Relaxed structures: P63/mmc Zr(0001) on P42/mnm MgSb2O6(001)

12 cells of Zr(0001) on 5 of MgSb2O6(001), with [11-20] along [110]; the film is strained by +1.6% and −2.2% in the plane and +0.1% along its normal. The learned potential PET-MAD placed the film on the substrate, for up to three pairs of terminations. DFT then relaxed up to 6 Å on each side of the interface, with the rest of the substrate held and the rest of the film rigid, and the same atoms of each slab alone.

The interface (Mg20O120Sb40Zr60), relaxed in r2SCAN+rVV10:
240
Lattice="4.6503 4.6503 0 -13.9509 9.3006 0 0 0 43.2" pbc="T T F"
O -1.277 3.37 6.595
O -8.02 5.928 6.598
O -3.37 5.928 6.598
O 1.28 5.928 6.598
O -10.577 8.02 6.595
O -5.927 8.02 6.595
O -1.277 8.02 6.595
O -12.67 10.578 6.598
O -8.02 10.578 6.598
O -10.577 12.67 6.595
Sb 0 0 7.035
Sb -4.65 4.65 7.035
Sb 0 4.65 7.035
Sb -9.3 9.3 7.035
Sb -4.65 9.3 7.035
Mg -2.326 2.324 8.209
Mg 2.325 2.324 8.209
Mg -6.976 6.974 8.209
Mg -2.326 6.974 8.209
Mg -6.976 11.624 8.209
O -0.915 0.913 8.511
O -3.736 3.735 8.51
O 0.915 3.735 8.51
O -5.565 5.564 8.511
O -0.915 5.564 8.511
O -8.386 8.385 8.51
O -3.736 8.385 8.51
O -10.215 10.214 8.511
O -5.565 10.214 8.511
O -8.386 13.035 8.51
O 1.405 1.403 10.007
O -1.405 3.246 10.006
O 3.245 3.246 10.006
Sb -4.649 4.649 10.046
Sb 0.001 4.649 10.046
O -7.896 6.054 10.007
O -3.246 6.054 10.007
O 1.405 6.054 10.007
O -10.706 7.896 10.006
O -6.056 7.896 10.006
O -1.405 7.896 10.006
Sb -9.3 9.299 10.046
Sb -4.649 9.299 10.046
O -7.896 10.704 10.007
Sb -9.3 13.949 10.046
O -0.921 0.924 11.511
Sb -2.325 2.325 11.505
Sb 2.326 2.325 11.505
O -3.727 3.727 11.512
O 0.923 3.727 11.512
O -5.572 5.574 11.511
O -0.921 5.574 11.511
Sb -6.975 6.975 11.505
Sb -2.325 6.975 11.505
O -8.377 8.378 11.512
O -3.727 8.378 11.512
O -10.222 10.225 11.511
O -5.572 10.225 11.511
Sb -6.975 11.625 11.505
O -8.377 13.028 11.512
Mg 0 0 13.075
O 1.437 1.437 13.075
O -1.437 3.213 13.075
O 3.213 3.213 13.075
Mg -4.65 4.65 13.075
Mg 0 4.65 13.075
O -7.864 6.087 13.075
O -3.213 6.087 13.075
O 1.437 6.087 13.075
O -10.737 7.864 13.075
O -6.087 7.864 13.075
O -1.437 7.864 13.075
Mg -9.301 9.301 13.075
Mg -4.65 9.301 13.075
O -7.864 10.737 13.075
Sb -2.325 2.325 14.625
Sb 2.325 2.325 14.625
Sb -6.975 6.975 14.625
Sb -2.325 6.975 14.625
Sb -6.975 11.626 14.625
O -0.921 0.921 14.66
O -3.729 3.729 14.66
O 0.921 3.729 14.66
O -5.571 5.571 14.66
O -0.921 5.571 14.66
O -8.38 8.38 14.66
O -3.729 8.38 14.66
O -10.221 10.221 14.66
O -5.571 10.221 14.66
O -8.38 13.03 14.66
O 1.404 1.404 16.116
O -1.404 3.246 16.116
O 3.246 3.246 16.116
O -7.896 6.055 16.116
O -3.246 6.055 16.116
O 1.404 6.055 16.116
O -10.705 7.896 16.116
O -6.055 7.896 16.116
O -1.404 7.896 16.116
O -7.896 10.705 16.116
Sb 0 0 16.151
Sb -4.65 4.65 16.151
Sb 0 4.65 16.151
Sb -9.301 9.301 16.151
Sb -4.65 9.301 16.151
O -0.888 0.888 17.701
Mg -2.325 2.325 17.701
Mg 2.325 2.325 17.701
O -3.762 3.762 17.701
O 0.888 3.762 17.701
O -5.539 5.539 17.701
O -0.888 5.539 17.701
Mg -6.975 6.975 17.701
Mg -2.325 6.975 17.701
O -8.412 8.412 17.701
O -3.762 8.412 17.701
O -10.189 10.189 17.701
O -5.539 10.189 17.701
Mg -6.975 11.626 17.701
O -8.412 13.063 17.701
Sb -4.639 4.652 19.239
Sb -9.336 9.296 19.249
Sb -4.652 9.302 19.23
O 1.404 1.454 19.323
O -1.364 3.258 19.309
Sb 0.032 4.668 19.254
O -7.898 6.043 19.272
O -3.242 6.052 19.29
O 1.455 6.055 19.314
O -10.691 7.85 19.282
O -6.036 7.875 19.266
O -1.409 7.919 19.295
Sb -13.923 9.319 19.255
O -7.934 10.696 19.264
O -10.666 12.55 19.321
O -3.714 3.703 20.723
O -0.895 5.642 20.742
Sb -6.982 6.989 20.733
O -8.402 8.356 20.712
O -3.738 8.365 20.719
O -5.609 10.15 20.729
Sb -6.993 11.571 20.745
O -8.297 13.054 20.729
O -0.84 0.923 20.797
Sb -2.24 2.317 20.811
Sb 2.35 2.372 20.834
O 0.974 3.807 20.784
O -5.595 5.557 20.753
Sb -2.328 6.992 20.767
O -10.282 10.158 20.781
O -7.971 6.097 22.212
O -8.017 10.657 22.205
O -1.294 3.29 22.291
Mg -4.65 4.566 22.25
Mg 0.045 4.818 22.33
O -3.338 6.116 22.266
O -10.721 7.637 22.346
O -6.19 7.915 22.334
Mg -4.622 9.207 22.297
O -10.617 12.591 22.346
O 1.498 1.567 22.447
O 1.551 6.164 22.412
O -1.539 7.906 22.428
Mg -9.319 9.09 22.363
Mg -13.727 9.289 22.353
Sb -2.652 3.093 23.798
Sb -7.142 6.86 23.846
O -0.898 5.619 23.89
Sb -2.52 6.916 23.913
Sb -10.971 11.321 23.918
Sb -7.116 11.337 23.865
O -8.078 13.095 23.916
O -3.758 8.793 24.06
O -8.64 8.169 24.156
O 0.945 4.147 25.323
O -0.262 0.763 25.517
O -6.09 8.658 25.625
O 0.155 7.54 25.676
O -5.214 5.689 25.804
Zr -0.391 5.576 25.858
Zr -12.739 8.697 25.94
Zr -9.447 7.696 26.048
Zr -4.164 9.243 25.968
Zr 2.664 4.709 26.337
Zr 0.463 2.466 26.361
Zr -7.147 10.211 26.512
Zr -10.367 11.058 26.562
Zr -3.453 6.188 26.712
O -10.834 9.045 26.703
Zr -2.739 3.231 26.783
Zr -5.778 3.981 26.796
Zr -6.5 7.045 26.848
Zr -11.012 9.026 28.854
Zr 2.185 2.903 29.042
Zr -0.769 3.714 29.049
Zr -5.484 10.694 29.029
Zr -0.119 0.6 29.126
Zr 1.467 5.944 29.07
Zr -8.58 11.533 29.061
Zr -7.173 5.226 29.199
Zr -1.628 6.699 29.154
Zr -4.692 7.634 29.159
Zr -7.916 8.481 29.169
Zr -4.049 4.51 29.255
Zr 0.489 2.362 31.675
Zr -2.611 3.137 31.675
Zr -5.711 3.912 31.675
Zr 2.814 4.687 31.675
Zr -0.286 5.462 31.675
Zr -3.386 6.237 31.675
Zr -6.487 7.012 31.675
Zr -9.587 7.787 31.675
Zr -12.687 8.562 31.675
Zr -4.161 9.337 31.675
Zr -7.261 10.112 31.675
Zr -10.362 10.887 31.675
Zr -0.078 0.591 34.286
Zr 2.247 2.916 34.286
Zr -0.853 3.691 34.286
Zr -3.953 4.466 34.286
Zr -7.053 5.241 34.286
Zr 1.472 6.016 34.286
Zr -1.628 6.791 34.286
Zr -4.728 7.566 34.286
Zr -7.828 8.341 34.286
Zr -10.928 9.117 34.286
Zr -5.503 10.667 34.286
Zr -8.603 11.442 34.286
Zr 0.481 2.345 36.714
Zr -2.619 3.12 36.714
Zr -5.719 3.895 36.714
Zr 2.806 4.67 36.714
Zr -0.294 5.445 36.714
Zr -3.394 6.22 36.714
Zr -6.494 6.995 36.714
Zr -9.595 7.77 36.714
Zr -12.695 8.545 36.714
Zr -4.169 9.32 36.714
Zr -7.269 10.095 36.714
Zr -10.37 10.87 36.714

The strained slab of P63/mmc Zr(0001) alone (Zr60), relaxed in r2SCAN+rVV10:
60
Lattice="4.6503 4.6503 0 -13.9509 9.3006 0 0 0 24" pbc="T T F"
Zr 0.657 2.513 6.976
Zr -2.435 3.284 6.976
Zr -5.545 4.061 6.978
Zr 2.987 4.837 6.972
Zr -0.113 5.609 6.976
Zr -3.213 6.386 6.973
Zr -6.314 7.157 6.976
Zr -9.415 7.937 6.973
Zr -12.514 8.708 6.977
Zr -3.987 9.485 6.976
Zr -7.093 10.261 6.977
Zr -10.186 11.035 6.976
Zr 0.097 0.755 9.384
Zr 2.422 3.078 9.384
Zr -0.678 3.852 9.386
Zr -3.779 4.626 9.385
Zr -6.879 5.401 9.387
Zr 1.649 6.176 9.382
Zr -1.453 6.952 9.385
Zr -4.551 7.726 9.381
Zr -7.654 8.503 9.385
Zr -10.752 9.277 9.382
Zr -5.33 10.828 9.385
Zr -8.428 11.602 9.387
Zr 0.682 2.502 12.009
Zr -2.418 3.277 12.009
Zr -5.518 4.052 12.009
Zr 3.007 4.827 12.009
Zr -0.093 5.602 12.009
Zr -3.193 6.377 12.009
Zr -6.293 7.152 12.009
Zr -9.393 7.928 12.009
Zr -12.494 8.703 12.009
Zr -3.968 9.478 12.009
Zr -7.068 10.253 12.009
Zr -10.169 11.028 12.009
Zr 0.116 0.731 14.62
Zr 2.441 3.056 14.62
Zr -0.66 3.831 14.62
Zr -3.76 4.606 14.62
Zr -6.86 5.381 14.62
Zr 1.666 6.156 14.62
Zr -1.435 6.932 14.62
Zr -4.535 7.707 14.62
Zr -7.635 8.482 14.62
Zr -10.735 9.257 14.62
Zr -5.31 10.807 14.62
Zr -8.41 11.582 14.62
Zr 0.674 2.485 17.048
Zr -2.426 3.26 17.048
Zr -5.526 4.035 17.048
Zr 2.999 4.81 17.048
Zr -0.101 5.585 17.048
Zr -3.201 6.36 17.048
Zr -6.301 7.135 17.048
Zr -9.401 7.91 17.048
Zr -12.502 8.685 17.048
Zr -3.976 9.46 17.048
Zr -7.076 10.236 17.048
Zr -10.176 11.011 17.048
